Relaxed surfaces of ZnN6B6 (Pmm2)

Miller indices refer to the conventional cell with roughly a = 2.5 Å, b = 13.6 Å, c = 8.7 Å. A slab's termination, or an adsorbate's site, needn't be the most stable one. Unless it was free, the lattice is the bulk crystal's, which may come from another functional.

A (010) slab (12 B, 12 N and 2 Zn atoms), relaxed in r2SCAN with the first 10 atoms held:
26
Lattice="2.5003 0 0 0 8.6633 0 0 0 23.8581" pbc="T T F"
Zn 0 0.244 10.213
Zn 1.25 6.412 10.213
B 1.25 0.719 13.435
B 1.25 5.044 13.449
N 1.25 6.491 13.444
B 0 7.213 13.439
N 0 8.657 13.434
N 1.25 2.161 13.451
B 0 2.882 13.45
N 0 4.325 13.456
B 1.25 0.689 7.011
N 1.25 2.131 6.99
B 0 2.852 6.993
N 0 4.295 6.987
B 1.25 5.014 6.996
N 1.25 6.461 7.002
B 0 7.183 7.009
N 0 8.627 7.012
B 0 0.001 16.885
N 1.25 0.723 16.887
B 1.25 2.167 16.887
N 0 2.888 16.889
B 0 4.332 16.887
N 1.25 5.054 16.888
B 1.25 6.498 16.885
N 0 7.22 16.886

A (010) slab (24 B, 24 N and 4 Zn atoms), relaxed in r2SCAN:
52
Lattice="2.5003 0 0 0 17.3265 0 0 0 27.2901" pbc="T T F"
Zn 0 0.102 6.69
Zn 1.25 15.159 6.671
B 1.25 0.719 10.228
N 1.25 2.162 10.205
B 0 2.884 10.197
N 0 4.327 10.181
B 1.25 5.049 10.179
N 1.25 6.493 10.171
B 0 7.215 10.171
N 0 8.659 10.17
B 1.25 9.381 10.173
N 1.25 10.825 10.178
B 0 11.547 10.186
N 0 12.991 10.201
B 1.25 13.712 10.214
N 1.25 15.157 10.238
B 0 15.879 10.24
N 0 17.323 10.241
B 0 4.327 13.636
N 1.25 5.049 13.629
B 1.25 6.493 13.619
N 0 7.215 13.616
B 0 8.659 13.618
N 1.25 9.381 13.62
B 1.25 10.824 13.632
N 0 11.546 13.639
N 1.25 0.717 13.67
B 1.25 2.161 13.658
N 0 2.883 13.651
B 0 12.99 13.654
N 1.25 13.712 13.661
B 1.25 15.156 13.671
N 0 15.878 13.674
B 0 17.322 13.672
N 0 8.659 17.049
B 1.25 0.718 17.117
N 1.25 2.162 17.112
B 0 2.883 17.104
N 0 4.328 17.089
B 1.25 5.049 17.076
N 1.25 6.493 17.052
B 0 7.216 17.051
B 1.25 9.382 17.062
N 1.25 10.825 17.085
B 0 11.547 17.093
N 0 12.99 17.109
B 1.25 13.713 17.111
N 1.25 15.156 17.119
B 0 15.878 17.119
N 0 17.322 17.12
Zn 1.25 6.495 20.619
Zn 0 8.765 20.6
